Relaxed structures from a DFT study of P on Ga's site at the As core of the 90° Shockley partial in GaAs (F-43m)

They can include metastable forms and reference structures, such as a clean host or a free molecule. Learned potentials proposed many of the starting structures, and made any amorphous part.

The defect in the dipole's cell (As288Ga287P), relaxed in r2SCAN:
576
Lattice="19.6274 -19.6999 0.0151 21.968 19.6999 -0.0305 0 0 16.0337" pbc="T T T"
Ga 22.717 -15.999 0.011
As 22.619 -13.539 0.01
Ga 17.998 -12.709 0.01
Ga 24.898 -12.683 0.007
As 10.976 -10.266 0.016
As 17.969 -10.249 0.008
As 24.87 -10.237 0.009
Ga 20.287 -9.431 0.009
Ga 27.167 -9.442 0.009
As 20.334 -6.975 0.006
As 27.189 -6.995 0.028
Ga 8.595 -6.121 0.016
Ga 15.699 -6.141 0.003
Ga 22.65 -6.143 0.006
Ga 29.455 -6.148 0.042
As 8.502 -3.663 0.017
As 15.824 -3.683 0.001
As 22.745 -3.692 0.015
As 29.554 -3.727 0.044
Ga 3.813 -2.868 0.011
Ga 18.182 -2.867 0.009
Ga 25.049 -2.843 0.02
As 18.521 -0.424 0.009
As 25.373 -0.411 0.002
Ga 1.119 0.415 0.021
Ga 20.839 0.423 -0.002
As 28.137 2.801 -0.01
As 35.443 2.824 -0.003
As 21.135 2.871 0.006
As 14.354 3.003 -0.002
Ga 30.545 3.565 0.047
Ga 16.639 3.747 0.006
Ga 23.47 3.702 0.004
Ga 37.749 3.711 -0.019
As 30.591 6.069 0.015
As 16.71 6.183 0.009
As 23.58 6.159 0.003
Ga 32.925 6.938 -0.012
Ga 19.004 6.99 0.001
Ga 25.913 6.971 0.006
As 19.023 9.438 0
As 25.946 9.433 -0.001
Ga 14.432 10.209 0.013
Ga 21.323 10.264 -0.007
Ga 28.274 10.254 0.004
As 14.374 12.644 0.038
As 21.28 12.718 -0.015
As 28.246 12.72 -0.009
Ga 23.585 13.541 -0.015
As 23.477 15.996 -0.027
Ga 18.859 16.801 -0.023
As 3.457 -0.416 0.078
Ga 7.907 0.394 0.059
Ga 31.866 -3.007 0.187
Ga 13.881 0.619 0.276
As 32.381 -0.625 0.635
Ga 11.639 0.608 1.308
As 34.684 -0.605 1.716
Ga 12.178 -6.054 1.944
As 12.238 -3.57 1.855
As 28.707 -0.448 1.947
As 10.964 2.932 1.9
As 16.983 -16.816 2.005
Ga 19.284 -15.985 2.014
As 19.167 -13.532 2.012
As 26.039 -13.508 1.993
Ga 14.464 -12.75 2.012
Ga 21.47 -12.715 2.012
As 14.464 -10.266 2.007
As 21.435 -10.259 2.011
As 28.3 -10.261 1.998
Ga 30.603 -9.502 2.005
Ga 9.815 -9.397 2.024
Ga 16.797 -9.434 2.015
Ga 23.732 -9.429 2.017
As 30.605 -7.078 1.993
As 16.842 -6.966 2.02
As 23.764 -6.978 2.015
As 9.829 -6.902 2.014
Ga 19.178 -6.151 2.015
Ga 26.057 -6.151 2.027
As 5.026 -3.672 2.024
As 19.293 -3.693 2.028
As 26.157 -3.705 2.012
Ga 35.105 -3.012 1.986
Ga 21.624 -2.855 2.019
Ga 28.457 -2.895 2.04
Ga 14.678 -2.808 1.986
As 21.916 -0.407 2.023
Ga 17.491 0.409 2.042
Ga 24.251 0.436 1.993
Ga 39.307 0.434 1.975
As 4.233 2.869 2
As 17.711 2.866 2.011
As 24.617 2.875 2.01
Ga 34.144 3.565 1.992
Ga 6.486 3.748 1.963
Ga 20.014 3.697 2.014
Ga 26.999 3.662 2.002
Ga 13.202 3.83 1.969
As 27.081 6.133 2.007
As 34.093 6.068 1.987
As 20.124 6.153 2.008
As 13.258 6.257 1.996
Ga 29.434 6.928 2.024
Ga 8.694 7.005 1.952
Ga 15.57 6.984 2.008
Ga 22.435 6.985 2.007
As 15.576 9.42 2.016
As 22.47 9.443 2.001
As 29.462 9.421 2.007
Ga 17.869 10.243 2.002
Ga 24.788 10.268 2.001
As 17.817 12.688 1.99
As 24.759 12.729 1.994
Ga 20.11 13.523 1.987
Ga 27.079 13.566 1.998
As 20.014 15.974 1.977
Ga 22.294 16.813 1.977
As 21.983 19.271 1.988
Ga 32.89 -6.29 2.098
Ga 7.346 -2.795 2.064
As 15.201 -0.396 2.068
Ga 4.652 0.42 2.067
As 31.691 2.753 2.103
As 32.858 -3.87 2.202
As 7.034 -0.34 2.205
Ga 30.982 0.377 2.373
As 11.751 -0.362 3.637
Ga 35.71 0.412 3.835
Ga 11.188 -2.753 3.915
As 38.094 -0.428 3.899
Ga 27.638 0.399 3.941
Ga 9.851 3.798 3.928
As 9.841 6.232 3.946
As 20.437 -16.825 4.017
Ga 22.727 -15.998 4.022
As 15.673 -13.544 4.011
As 22.613 -13.546 4.017
Ga 17.994 -12.719 4.014
Ga 24.901 -12.725 4.011
As 10.98 -10.265 4.022
As 17.968 -10.259 4.015
As 24.858 -10.277 4.013
Ga 27.147 -9.477 4.003
Ga 13.303 -9.391 4.004
Ga 20.284 -9.44 4.015
As 20.324 -6.983 4.017
As 27.154 -7.045 4.012
As 13.326 -6.901 3.985
Ga 29.455 -6.318 4.012
Ga 15.683 -6.11 4.026
Ga 22.63 -6.145 4.016
Ga 8.674 -6.006 4.025
As 29.455 -3.913 4.007
As 36.24 -3.761 4.006
As 22.751 -3.694 4.017
As 15.772 -3.643 4.038
As 8.699 -3.497 4.031
Ga 3.789 -2.881 4.017
Ga 18.151 -2.85 4.031
Ga 25.06 -2.86 4.011
As 3.451 -0.425 4.021
As 25.327 -0.413 4.007
Ga 1.137 0.42 4
As 28.14 2.826 4.034
As 14.274 2.884 3.962
As 21.143 2.872 4.019
As 35.415 2.854 3.977
As 7.569 2.997 3.992
Ga 16.574 3.68 4.007
Ga 23.476 3.708 4.013
Ga 37.751 3.697 3.97
As 16.676 6.136 4.01
As 23.591 6.167 4.01
Ga 32.936 6.94 4.001
Ga 12.128 7.022 4.006
Ga 18.977 6.961 4.009
Ga 25.926 6.983 4.008
As 19.005 9.415 4.004
As 12.123 9.451 4.012
As 25.969 9.454 4.002
Ga 14.438 10.193 4.029
Ga 21.306 10.249 4.004
Ga 28.302 10.295 4.002
As 21.261 12.704 3.995
As 28.307 12.781 3.995
Ga 16.686 13.492 4.004
Ga 23.568 13.529 3.994
As 23.46 15.983 3.984
Ga 18.858 16.822 3.967
As 18.496 -0.407 4.096
Ga 14.045 0.403 4.054
Ga 20.834 0.423 4.055
Ga 30.568 3.6 4.105
As 30.593 6.09 4.058
As 14.42 12.617 4.057
Ga 31.671 -3.037 4.198
Ga 8.069 0.607 4.292
As 31.144 -0.64 4.696
Ga 10.306 0.597 5.332
As 28.873 -0.608 5.797
As 34.81 -0.473 5.877
Ga 39.249 0.418 5.927
As 10.936 2.924 5.909
As 16.956 -16.826 6.011
Ga 19.267 -15.999 6.018
As 19.156 -13.542 6.022
As 26.037 -13.506 6.028
Ga 14.506 -12.705 6.017
Ga 21.462 -12.724 6.022
As 21.427 -10.267 6.022
As 28.303 -10.262 6.002
As 14.486 -10.235 6.006
Ga 30.598 -9.478 6.031
Ga 9.817 -9.397 6.027
Ga 16.816 -9.422 6.019
Ga 23.724 -9.44 6.012
As 16.86 -6.962 6.018
As 23.752 -6.99 6.02
As 9.829 -6.905 6.027
Ga 26.047 -6.183 6.003
Ga 12.175 -6.055 6.009
Ga 19.194 -6.148 6.026
As 5.002 -3.704 6.013
As 19.314 -3.694 6.022
As 26.124 -3.743 6.021
As 12.226 -3.567 6.008
Ga 28.419 -3.002 5.98
Ga 21.647 -2.858 6.026
Ga 35.087 -2.931 5.989
Ga 7.307 -2.816 6.014
As 21.974 -0.413 6.039
Ga 24.293 0.441 6.029
As 4.229 2.875 6.015
As 17.687 2.865 6.02
As 24.614 2.884 6.023
Ga 13.221 3.724 5.98
Ga 20.006 3.688 6.018
Ga 26.978 3.686 6.017
Ga 34.233 3.684 6.021
Ga 6.492 3.751 6.022
As 20.118 6.148 6.014
As 34.154 6.149 6.002
As 13.245 6.182 6.003
As 27.077 6.151 6.02
Ga 8.699 6.996 5.965
Ga 15.552 6.95 6.016
Ga 22.432 6.976 6.013
Ga 29.421 6.969 6.035
As 15.574 9.389 6.025
As 22.466 9.434 6.007
As 29.456 9.447 6.015
Ga 17.866 10.226 6.009
Ga 24.785 10.253 6.006
As 17.823 12.671 6.005
As 24.749 12.712 5.996
Ga 20.109 13.531 5.998
Ga 27.067 13.542 5.993
As 20.009 15.988 5.977
Ga 22.292 16.825 5.984
As 21.978 19.285 5.964
As 30.602 -7.051 6.055
Ga 32.9 -6.286 6.065
As 32.877 -3.864 6.115
Ga 14.634 -2.78 6.064
As 6.752 -0.404 6.097
Ga 4.474 0.411 6.057
Ga 17.31 0.42 6.091
As 31.907 2.818 6.112
As 14.918 -0.327 6.207
Ga 32.57 0.43 6.344
As 10.197 -0.389 7.64
Ga 10.812 -2.779 7.915
Ga 35.915 0.372 7.878
Ga 9.867 3.765 7.929
As 20.426 -16.826 8.026
Ga 22.716 -15.999 8.028
As 15.678 -13.534 8.025
As 22.617 -13.539 8.026
Ga 17.998 -12.71 8.029
Ga 24.897 -12.684 8.018
As 10.982 -10.256 8.035
As 17.972 -10.248 8.029
As 24.87 -10.237 8.018
Ga 13.314 -9.417 8.015
Ga 20.29 -9.429 8.029
Ga 27.167 -9.442 7.996
As 20.342 -6.97 8.039
As 27.19 -6.993 8.008
As 13.357 -6.943 7.993
Ga 29.46 -6.153 8.023
Ga 8.595 -6.121 8.033
Ga 15.704 -6.137 8.023
Ga 22.661 -6.139 8.036
As 36.232 -3.783 7.981
As 8.502 -3.663 8.035
As 15.829 -3.68 8.019
As 22.767 -3.683 8.036
As 29.569 -3.724 8.018
Ga 3.812 -2.868 8.029
Ga 18.188 -2.863 8.03
Ga 25.082 -2.844 8.021
As 18.533 -0.421 8.032
As 25.498 -0.412 7.969
As 38.225 -0.436 7.963
Ga 1.109 0.414 8.036
Ga 20.858 0.423 8.03
Ga 27.899 0.398 7.978
As 28.188 2.843 8
As 35.441 2.817 8.004
As 7.624 2.878 8.002
As 21.138 2.872 8.025
As 14.353 3.004 8.012
Ga 16.636 3.75 8.024
Ga 23.472 3.704 8.028
Ga 37.748 3.704 8
As 30.6 6.106 8.028
As 9.835 6.204 7.963
As 16.708 6.185 8.023
As 23.581 6.16 8.022
Ga 12.123 6.998 8.01
Ga 19.002 6.993 8.018
Ga 25.916 6.967 8.026
Ga 32.939 6.953 8.01
As 12.117 9.449 8.024
As 19.021 9.44 8.016
As 25.947 9.43 8.016
Ga 14.438 10.182 8.03
Ga 21.321 10.266 8.01
Ga 28.274 10.255 8.023
As 21.278 12.72 8.001
As 28.246 12.721 8.007
Ga 16.675 13.478 8.005
Ga 23.584 13.543 8.001
As 23.475 15.998 7.991
Ga 18.857 16.804 7.983
As 3.45 -0.417 8.094
Ga 7.908 0.393 8.077
Ga 30.591 3.62 8.072
As 14.388 12.608 8.054
Ga 31.891 -3.009 8.16
Ga 13.877 0.62 8.292
As 32.419 -0.625 8.565
Ga 11.637 0.606 9.326
As 34.696 -0.603 9.755
As 12.238 -3.57 9.871
As 10.964 2.93 9.916
As 16.977 -16.818 10.025
Ga 19.279 -15.985 10.032
As 19.17 -13.53 10.031
As 26.037 -13.507 10.008
Ga 14.466 -12.75 10.031
Ga 21.475 -12.71 10.03
As 14.467 -10.264 10.026
As 21.446 -10.252 10.031
As 28.291 -10.271 9.997
Ga 9.817 -9.396 10.044
Ga 16.8 -9.431 10.034
Ga 23.746 -9.423 10.026
As 16.846 -6.962 10.041
As 9.829 -6.902 10.032
Ga 12.177 -6.053 9.962
Ga 19.182 -6.145 10.038
Ga 26.098 -6.113 9.988
As 5.025 -3.672 10.041
As 19.309 -3.686 10.045
As 26.176 -3.679 10.039
Ga 35.114 -3.01 9.997
Ga 28.489 -2.922 10.021
Ga 14.678 -2.808 10.001
Ga 21.645 -2.845 10.037
As 21.989 -0.403 10.03
Ga 24.361 0.424 10.01
Ga 39.28 0.428 9.986
As 4.232 2.871 10.017
As 17.711 2.868 10.027
As 24.639 2.872 10.022
Ga 27.019 3.65 10.04
Ga 34.142 3.557 10.009
Ga 6.485 3.747 9.98
Ga 20.015 3.699 10.03
Ga 13.206 3.817 9.989
As 27.091 6.125 10.023
As 34.1 6.064 10.005
As 13.269 6.239 10.019
As 20.125 6.155 10.023
Ga 29.439 6.934 10.05
Ga 8.696 6.987 9.965
Ga 15.577 6.978 10.03
Ga 22.436 6.986 10.025
As 15.586 9.413 10.036
As 22.471 9.444 10.017
As 29.463 9.424 10.025
Ga 17.876 10.245 10.021
Ga 24.789 10.268 10.017
As 17.83 12.692 10.012
As 24.759 12.73 10.009
Ga 20.119 13.529 10.005
Ga 27.079 13.566 10.015
As 20.007 15.979 9.991
Ga 22.287 16.818 9.993
As 21.966 19.275 9.998
Ga 30.585 -9.533 10.066
As 23.805 -6.97 10.052
As 30.564 -7.044 10.096
Ga 32.932 -6.32 10.113
As 32.891 -3.939 10.144
Ga 7.345 -2.795 10.081
As 28.801 -0.472 10.061
As 15.201 -0.397 10.081
Ga 4.648 0.42 10.083
Ga 17.49 0.411 10.056
As 31.696 2.771 10.104
As 7.031 -0.34 10.222
Ga 31.079 0.374 10.317
As 11.749 -0.364 11.653
Ga 11.187 -2.754 11.932
As 38.103 -0.425 11.935
Ga 35.698 0.379 11.897
Ga 9.853 3.792 11.945
As 20.442 -16.816 12.034
Ga 22.733 -15.986 12.039
As 15.671 -13.551 12.03
As 22.628 -13.527 12.034
Ga 17.992 -12.72 12.033
Ga 24.921 -12.702 12.029
As 10.981 -10.271 12.041
As 17.972 -10.258 12.033
As 24.887 -10.234 12.032
Ga 27.206 -9.491 12.023
Ga 13.301 -9.393 12.022
Ga 20.29 -9.435 12.034
As 20.339 -6.977 12.035
As 27.243 -6.989 12.036
As 13.324 -6.902 12.001
P 29.478 -6.218 12.043
Ga 15.679 -6.108 12.041
Ga 22.648 -6.132 12.037
Ga 8.673 -6.007 12.043
As 22.77 -3.683 12.037
As 36.233 -3.75 12.032
As 8.698 -3.498 12.048
Ga 3.785 -2.88 12.033
Ga 18.153 -2.846 12.042
As 3.445 -0.423 12.034
As 25.422 -0.406 12.045
Ga 1.129 0.424 12.011
As 35.399 2.831 12.001
As 14.279 2.871 11.978
As 21.149 2.873 12.029
As 7.568 2.996 12.009
Ga 16.576 3.679 12.024
Ga 23.486 3.7 12.029
Ga 37.731 3.686 11.991
As 16.682 6.134 12.031
As 9.842 6.228 11.963
As 23.595 6.162 12.022
Ga 32.937 6.93 12.02
Ga 12.136 6.995 12.023
Ga 18.982 6.961 12.026
Ga 25.93 6.98 12.022
As 12.147 9.43 12.029
As 19.011 9.414 12.021
As 25.969 9.452 12.017
Ga 21.311 10.252 12.021
Ga 28.302 10.293 12.022
As 21.268 12.706 12.012
As 28.306 12.78 12.013
Ga 16.707 13.508 12.023
Ga 23.572 13.531 12.01
As 23.456 15.985 12
Ga 18.856 16.829 11.987
As 29.518 -3.851 12.083
As 15.773 -3.641 12.052
Ga 31.832 -3.032 12.138
Ga 25.08 -2.837 12.052
As 32.211 -0.69 12.121
As 18.509 -0.404 12.1
Ga 14.046 0.395 12.069
Ga 20.855 0.423 12.051
As 28.154 2.81 12.065
Ga 30.562 3.587 12.123
As 30.597 6.082 12.074
Ga 14.461 10.187 12.052
As 14.443 12.612 12.078
Ga 27.791 0.35 12.156
Ga 8.069 0.605 12.308
Ga 10.306 0.595 13.348
As 10.937 2.921 13.927
As 16.955 -16.826 14.029
Ga 19.266 -15.996 14.035
As 19.162 -13.537 14.038
As 26.038 -13.503 14.047
Ga 14.491 -12.72 14.032
Ga 21.469 -12.717 14.039
As 21.44 -10.257 14.038
As 28.299 -10.27 14.039
As 14.479 -10.246 14.022
Ga 30.587 -9.502 14.008
Ga 9.816 -9.401 14.043
Ga 16.809 -9.428 14.033
Ga 23.739 -9.427 14.039
As 16.854 -6.966 14.03
As 23.797 -6.975 14.023
As 30.572 -7.012 13.999
As 9.827 -6.908 14.044
Ga 12.172 -6.057 14.025
Ga 19.186 -6.149 14.036
As 5 -3.703 14.029
As 19.309 -3.696 14.033
As 12.225 -3.568 14.024
Ga 21.641 -2.855 14.038
Ga 35.108 -2.893 14.03
Ga 7.306 -2.816 14.03
As 29.081 -0.498 14.039
As 34.83 -0.45 13.993
As 21.965 -0.413 14.042
Ga 24.285 0.431 14.032
Ga 39.262 0.416 13.951
As 4.23 2.877 14.031
As 17.69 2.863 14.035
As 24.618 2.877 14.038
Ga 34.197 3.638 14.041
Ga 13.227 3.709 13.994
Ga 20.009 3.685 14.03
Ga 26.985 3.69 14.042
Ga 6.492 3.752 14.038
As 20.121 6.146 14.03
As 34.14 6.117 14.023
As 13.256 6.163 14.014
As 27.075 6.153 14.035
Ga 8.704 6.981 13.986
Ga 15.558 6.951 14.036
Ga 22.436 6.973 14.026
As 22.468 9.432 14.023
As 29.456 9.439 14.033
Ga 17.875 10.226 14.025
Ga 24.786 10.253 14.021
As 17.837 12.672 14.018
As 24.75 12.713 14.012
Ga 20.119 13.534 14.015
Ga 27.067 13.542 14.01
As 20.007 15.989 13.998
Ga 22.29 16.827 14.002
As 21.988 19.288 13.986
Ga 32.933 -6.229 14.058
Ga 26.091 -6.12 14.086
As 26.162 -3.695 14.058
Ga 14.633 -2.781 14.079
Ga 28.436 -2.831 14.107
As 6.75 -0.404 14.112
Ga 4.472 0.412 14.07
Ga 17.313 0.418 14.097
As 31.864 2.758 14.124
Ga 29.423 6.957 14.055
As 15.581 9.394 14.054
As 32.887 -3.827 14.158
As 14.92 -0.33 14.22
Ga 32.424 0.329 14.294
As 10.197 -0.389 15.657
Ga 10.813 -2.779 15.932
Ga 27.738 0.339 15.876
Ga 35.969 0.398 15.925
Ga 9.868 3.766 15.946
As 20.428 -16.826 16.042
As 15.678 -13.531 16.04
Ga 13.308 -9.424 16.029
As 13.352 -6.949 16.008
As 36.235 -3.788 16.011
As 38.258 -0.436 16.001
As 7.625 2.879 16.018
As 9.837 6.205 15.986
Ga 12.126 6.999 15.999
As 12.12 9.45 16.007
Ga 16.674 13.478 16.005
